Relaxed structures: P63/mmc Tm(0001) on P-4m2 InGaAs2(100) [zincblende (110)]

12 cells of Tm(0001) on 5 of InGaAs2(100), with [1-210] along [02-1]; the film is strained by −1.8% and −4.7% in the plane and +2.9% along its normal. The learned potential PET-MAD placed the film on the substrate, for up to three pairs of terminations. DFT then relaxed up to 6 Å on each side of the interface, with the rest of the substrate held and the rest of the film rigid, and the same atoms of each slab alone.

The interface (As60Ga30In30Tm60), relaxed in r2SCAN+rVV10:
180
Lattice="-8.2574 5.929 0 -4.1287 -11.8581 0 0 0 50.4" pbc="T T F"
As -6.199 -7.756 6.706
As -10.328 -1.828 6.706
As -6.199 -1.828 6.706
As -2.07 -1.828 6.706
As -6.199 4.101 6.706
In -8.263 -6.349 7.344
In -4.135 -6.349 7.344
In -8.263 -0.42 7.344
In -4.135 -0.42 7.344
In -8.263 5.509 7.344
Ga -6.192 -8.88 8.906
Ga -10.32 -2.951 8.906
Ga -6.192 -2.951 8.906
Ga -2.063 -2.951 8.906
Ga -6.192 2.978 8.906
As -4.128 -10.253 8.953
As -8.257 -4.324 8.953
As -4.128 -4.324 8.953
As -8.257 1.605 8.953
As -4.128 1.605 8.953
As -6.192 -7.551 11.022
In -8.256 -5.935 11.045
In -4.128 -5.935 11.045
As -10.321 -1.622 11.022
As -6.192 -1.622 11.022
As -2.064 -1.622 11.022
In -8.256 -0.006 11.045
In -4.128 -0.006 11.045
As -6.192 4.307 11.022
In -8.256 5.923 11.045
As -4.129 -10.256 13.094
Ga -6.193 -8.893 13.094
As -8.257 -4.327 13.094
As -4.129 -4.327 13.094
Ga -10.322 -2.964 13.094
Ga -6.193 -2.965 13.094
Ga -2.064 -2.965 13.094
As -8.257 1.602 13.094
As -4.129 1.602 13.094
Ga -6.193 2.965 13.094
As -6.193 -7.531 15.158
In -8.257 -5.929 15.158
In -4.129 -5.929 15.158
As -10.322 -1.602 15.158
As -6.193 -1.602 15.158
As -2.064 -1.602 15.158
In -8.257 0 15.158
In -4.129 0 15.158
In 0 0 15.158
As -6.193 4.327 15.158
As -4.129 -10.256 17.223
Ga -6.193 -8.893 17.223
As -8.257 -4.327 17.223
As -4.129 -4.327 17.223
Ga -10.322 -2.964 17.223
Ga -6.193 -2.965 17.223
Ga -2.064 -2.965 17.223
As -8.257 1.602 17.223
As -4.129 1.602 17.223
Ga -6.193 2.965 17.223
As -6.193 -7.531 19.287
In -8.257 -5.929 19.287
In -4.129 -5.929 19.287
As -10.322 -1.602 19.287
As -6.193 -1.602 19.287
As -2.064 -1.602 19.287
In -8.257 0 19.287
In -4.129 0 19.287
In 0 0 19.287
As -6.193 4.327 19.287
As -4.129 -10.256 21.351
Ga -6.193 -8.893 21.351
As -8.257 -4.327 21.351
As -4.129 -4.327 21.351
Ga -10.322 -2.964 21.351
Ga -6.193 -2.965 21.351
Ga -2.064 -2.965 21.351
As -8.257 1.602 21.351
As -4.129 1.602 21.351
Ga -6.193 2.965 21.351
As -6.193 -7.531 23.416
In -8.257 -5.929 23.416
In -4.129 -5.929 23.416
As -10.322 -1.602 23.416
As -6.193 -1.602 23.416
As -2.064 -1.602 23.416
In -8.257 0 23.416
In -4.129 0 23.416
In 0 0 23.416
As -6.193 4.327 23.416
Ga -6.234 -8.949 25.421
Ga -10.334 -2.998 25.426
As -4.135 -10.274 25.502
As -8.266 -4.32 25.468
As -4.141 -4.302 25.5
Ga -6.193 -2.937 25.523
Ga -2.072 -2.94 25.484
As -8.245 1.635 25.472
As -4.174 1.587 25.503
Ga -6.204 2.985 25.471
As -10.292 -1.481 27.309
As -6.244 -7.58 27.427
In -4.187 -5.961 27.51
In -8.282 -5.949 27.501
As -2.041 -1.557 27.51
In -8.161 0.011 27.503
In -4.171 -0.011 27.581
In -4.163 -11.736 27.683
As -6.14 -1.767 27.732
As -6.257 4.22 27.681
As -8.491 -4.223 29.548
Ga -10.335 -2.282 29.586
Ga -6.89 -8.178 29.714
Ga -4.822 -2.905 29.673
As -3.846 -10.023 29.793
Ga -2.182 -2.413 29.82
Ga -6.163 2.696 29.811
As -8.144 1.017 29.909
As -4.052 1.3 29.894
As -4.17 -5.559 30.093
Tm -10.254 -6.341 30.24
Tm -7.305 -2 30.744
Tm -6.922 -5.58 31.375
Tm -4.537 -7.804 31.743
Tm -3.615 -0.769 31.772
Tm -9.928 -0.039 31.777
Tm -8.604 3.287 31.948
Tm -4.98 -11.03 32.038
Tm -8.14 -8.668 32.101
Tm -10.02 -3.709 32.06
Tm -6.442 0.848 32.135
Tm -4.298 -3.779 32.219
Tm -9.141 -5.801 34.467
Tm -8.742 -1.947 34.481
Tm -3.643 -9.431 34.729
Tm -6.374 -7.511 34.684
Tm -3.379 -6.013 34.713
Tm -6.307 -4.146 34.709
Tm -2.774 -2.49 34.701
Tm -5.623 -0.892 34.684
Tm -2.797 0.941 34.688
Tm -8.513 1.335 34.721
Tm -8.079 4.979 34.725
Tm -5.589 2.742 34.866
Tm -4.801 -11.16 37.467
Tm -7.554 -9.184 37.467
Tm -4.457 -7.702 37.467
Tm -10.306 -7.208 37.467
Tm -7.21 -5.725 37.467
Tm -4.113 -4.243 37.467
Tm -9.962 -3.749 37.467
Tm -1.017 -2.761 37.467
Tm -6.866 -2.267 37.467
Tm -3.769 -0.784 37.467
Tm -9.618 -0.29 37.467
Tm -6.522 1.192 37.467
Tm -3.69 -9.533 40.447
Tm -6.443 -7.557 40.447
Tm -3.346 -6.074 40.447
Tm -9.195 -5.58 40.447
Tm -6.099 -4.098 40.447
Tm -3.002 -2.616 40.447
Tm -8.851 -2.122 40.447
Tm -5.755 -0.64 40.447
Tm -2.658 0.843 40.447
Tm -8.507 1.337 40.447
Tm -5.411 2.819 40.447
Tm -8.163 4.795 40.447
Tm -4.797 -11.172 43.312
Tm -7.549 -9.196 43.312
Tm -4.453 -7.714 43.312
Tm -10.302 -7.22 43.312
Tm -7.205 -5.737 43.312
Tm -4.109 -4.255 43.312
Tm -9.958 -3.761 43.312
Tm -1.012 -2.773 43.312
Tm -6.861 -2.279 43.312
Tm -3.765 -0.796 43.312
Tm -9.614 -0.302 43.312
Tm -6.517 1.18 43.312

The strained slab of P63/mmc Tm(0001) alone (Tm60), relaxed in r2SCAN+rVV10:
60
Lattice="-8.2574 5.929 0 -4.1287 -11.8581 0 0 0 25.6" pbc="T T F"
Tm -4.808 -11.078 7.219
Tm -7.56 -9.102 7.219
Tm -4.464 -7.62 7.219
Tm -10.312 -7.125 7.219
Tm -7.216 -5.643 7.219
Tm -4.12 -4.161 7.219
Tm -9.969 -3.667 7.219
Tm -1.023 -2.679 7.219
Tm -6.872 -2.185 7.219
Tm -3.775 -0.702 7.219
Tm -9.624 -0.208 7.219
Tm -6.528 1.274 7.219
Tm -3.719 -9.46 9.991
Tm -6.472 -7.484 9.991
Tm -3.375 -6.002 9.991
Tm -9.224 -5.508 9.991
Tm -6.128 -4.026 9.991
Tm -3.031 -2.543 9.991
Tm -8.88 -2.049 9.991
Tm -5.784 -0.567 9.991
Tm -2.687 0.915 9.991
Tm -8.536 1.409 9.991
Tm -5.44 2.892 9.991
Tm -8.192 4.868 9.991
Tm -4.846 -11.095 12.801
Tm -7.598 -9.119 12.801
Tm -4.501 -7.637 12.801
Tm -10.35 -7.143 12.801
Tm -7.254 -5.66 12.801
Tm -4.157 -4.178 12.801
Tm -10.006 -3.684 12.801
Tm -1.061 -2.696 12.801
Tm -6.91 -2.202 12.801
Tm -3.813 -0.719 12.801
Tm -9.662 -0.225 12.801
Tm -6.566 1.257 12.801
Tm -3.735 -9.468 15.782
Tm -6.487 -7.492 15.782
Tm -3.39 -6.01 15.782
Tm -9.239 -5.516 15.782
Tm -6.143 -4.033 15.782
Tm -3.046 -2.551 15.782
Tm -8.895 -2.057 15.782
Tm -5.799 -0.575 15.782
Tm -2.702 0.908 15.782
Tm -8.551 1.402 15.782
Tm -5.455 2.884 15.782
Tm -8.207 4.86 15.782
Tm -4.841 -11.107 18.646
Tm -7.593 -9.131 18.646
Tm -4.497 -7.649 18.646
Tm -10.346 -7.155 18.646
Tm -7.249 -5.672 18.646
Tm -4.153 -4.19 18.646
Tm -10.002 -3.696 18.646
Tm -1.056 -2.708 18.646
Tm -6.905 -2.214 18.646
Tm -3.809 -0.732 18.646
Tm -9.658 -0.237 18.646
Tm -6.561 1.245 18.646

The interface (As60Ga30In30Tm60), relaxed in r2SCAN+rVV10:
180
Lattice="-8.2574 5.929 0 -4.1287 -11.8581 0 0 0 50.4" pbc="T T F"
As -4.133 -10.386 6.594
As -8.261 -4.457 6.594
As -4.133 -4.457 6.594
As -8.261 1.472 6.594
As -4.133 1.472 6.594
Ga -6.197 -9.287 7.362
Ga -10.325 -3.358 7.362
Ga -6.197 -3.358 7.362
Ga -2.068 -3.358 7.362
Ga -6.197 2.571 7.362
In -4.128 -11.829 8.829
In -8.256 -5.9 8.829
In -4.128 -5.9 8.829
In -8.256 0.029 8.829
In -4.128 0.029 8.829
As -6.194 -7.513 9.023
As -10.323 -1.583 9.023
As -6.194 -1.583 9.023
As -2.065 -1.583 9.023
As -6.194 4.346 9.023
As -4.127 -10.293 10.999
As -8.255 -4.364 10.999
As -4.127 -4.364 10.999
As -8.255 1.565 10.999
As -4.127 1.565 10.999
Ga -6.191 -8.914 11.065
Ga -10.32 -2.985 11.065
Ga -6.191 -2.985 11.065
Ga -2.063 -2.985 11.065
Ga -6.191 2.944 11.065
As -6.193 -7.531 13.1
In -8.257 -5.929 13.1
In -4.129 -5.929 13.1
As -10.322 -1.602 13.1
As -6.193 -1.602 13.1
As -2.064 -1.602 13.1
In -8.257 0 13.1
In -4.129 0 13.1
In 0 0 13.1
As -6.193 4.327 13.1
As -4.129 -10.256 15.165
Ga -6.193 -8.893 15.165
As -8.257 -4.327 15.165
As -4.129 -4.327 15.165
Ga -10.322 -2.964 15.165
Ga -6.193 -2.965 15.165
Ga -2.064 -2.965 15.165
As -8.257 1.602 15.165
As -4.129 1.602 15.165
Ga -6.193 2.965 15.165
As -6.193 -7.531 17.229
In -8.257 -5.929 17.229
In -4.129 -5.929 17.229
As -10.322 -1.602 17.229
As -6.193 -1.602 17.229
As -2.064 -1.602 17.229
In -8.257 0 17.229
In -4.129 0 17.229
In 0 0 17.229
As -6.193 4.327 17.229
As -4.129 -10.256 19.293
Ga -6.193 -8.893 19.293
As -8.257 -4.327 19.293
As -4.129 -4.327 19.293
Ga -10.322 -2.964 19.293
Ga -6.193 -2.965 19.293
Ga -2.064 -2.965 19.293
As -8.257 1.602 19.293
As -4.129 1.602 19.293
Ga -6.193 2.965 19.293
As -6.193 -7.531 21.358
In -8.257 -5.929 21.358
In -4.129 -5.929 21.358
As -10.322 -1.602 21.358
As -6.193 -1.602 21.358
As -2.064 -1.602 21.358
In -8.257 0 21.358
In -4.129 0 21.358
In 0 0 21.358
As -6.193 4.327 21.358
As -4.129 -10.256 23.422
Ga -6.193 -8.893 23.422
As -8.257 -4.327 23.422
As -4.129 -4.327 23.422
Ga -10.322 -2.964 23.422
Ga -6.193 -2.965 23.422
Ga -2.064 -2.965 23.422
As -8.257 1.602 23.422
As -4.129 1.602 23.422
Ga -6.193 2.965 23.422
In -8.224 -5.963 25.449
As -6.169 -1.539 25.444
In -0.032 -0.089 25.378
As -6.165 -7.53 25.475
In -4.096 -5.929 25.507
As -2.111 -1.601 25.484
In -8.287 -0.027 25.49
As -6.18 4.333 25.455
As -10.332 -1.668 25.617
In -4.12 0.072 25.552
As -4.255 -10.37 27.404
As -8.172 -4.306 27.446
As -4.132 -4.249 27.522
Ga -2.014 -2.99 27.52
Ga -6.202 -2.839 27.523
As -8.215 1.603 27.527
Ga -6.15 3.016 27.533
Ga -6.185 -8.844 27.562
Ga -10.389 -3.213 27.668
As -4.119 1.633 27.687
As -10.109 -7.248 29.492
In -4.272 -11.702 29.634
In -7.831 -5.641 29.629
As -6.525 -1.45 29.596
As -5.836 -7.519 29.685
In -3.704 -5.401 29.817
In -8.738 0.381 29.799
As -1.882 -2.342 29.956
As -10.547 -3.207 30.165
In -4.446 0.761 30.16
Tm -4.517 -2.364 31.334
Tm -7.867 -3.2 31.447
Tm -7.371 3.083 31.371
Tm -8.145 -8.007 31.55
Tm -5.022 -9.306 31.767
Tm -10.46 -5.406 31.94
Tm -5.644 -5.751 32.128
Tm -1.692 -0.654 32.139
Tm -1.983 -4.213 32.162
Tm -10.539 -1.434 32.176
Tm -7.017 -0.129 32.223
Tm -4.133 1.12 32.951
Tm -6.074 -7.586 34.739
Tm -8.509 -5.379 34.724
Tm -5.656 -3.716 34.667
Tm -7.73 4.942 34.666
Tm -11.416 -3.472 34.808
Tm -2.633 -2.302 34.838
Tm -8.467 -1.897 34.763
Tm -8.081 1.556 34.82
Tm -3.069 -5.851 34.946
Tm -5.088 3.151 34.957
Tm -5.36 -0.485 35.121
Tm -2.056 1.057 35.097
Tm -5.242 -9.172 37.632
Tm -7.995 -7.196 37.632
Tm -4.898 -5.713 37.632
Tm -10.747 -5.219 37.632
Tm -1.802 -4.231 37.632
Tm -7.651 -3.737 37.632
Tm -4.554 -2.255 37.632
Tm -10.403 -1.761 37.632
Tm -1.458 -0.772 37.632
Tm -7.307 -0.278 37.632
Tm -4.21 1.204 37.632
Tm -6.962 3.18 37.632
Tm -3.257 -9.317 40.612
Tm -6.009 -7.34 40.612
Tm -2.913 -5.858 40.612
Tm -8.762 -5.364 40.612
Tm -5.665 -3.882 40.612
Tm -2.568 -2.4 40.612
Tm -8.418 -1.905 40.612
Tm -5.321 -0.423 40.612
Tm -2.224 1.059 40.612
Tm -8.073 1.553 40.612
Tm -4.977 3.035 40.612
Tm -7.729 5.012 40.612
Tm -5.247 -9.16 43.477
Tm -7.999 -7.184 43.477
Tm -4.903 -5.701 43.477
Tm -10.752 -5.207 43.477
Tm -1.806 -4.219 43.477
Tm -7.655 -3.725 43.477
Tm -4.559 -2.243 43.477
Tm -10.408 -1.749 43.477
Tm -1.462 -0.76 43.477
Tm -7.311 -0.266 43.477
Tm -4.215 1.216 43.477
Tm -6.967 3.192 43.477
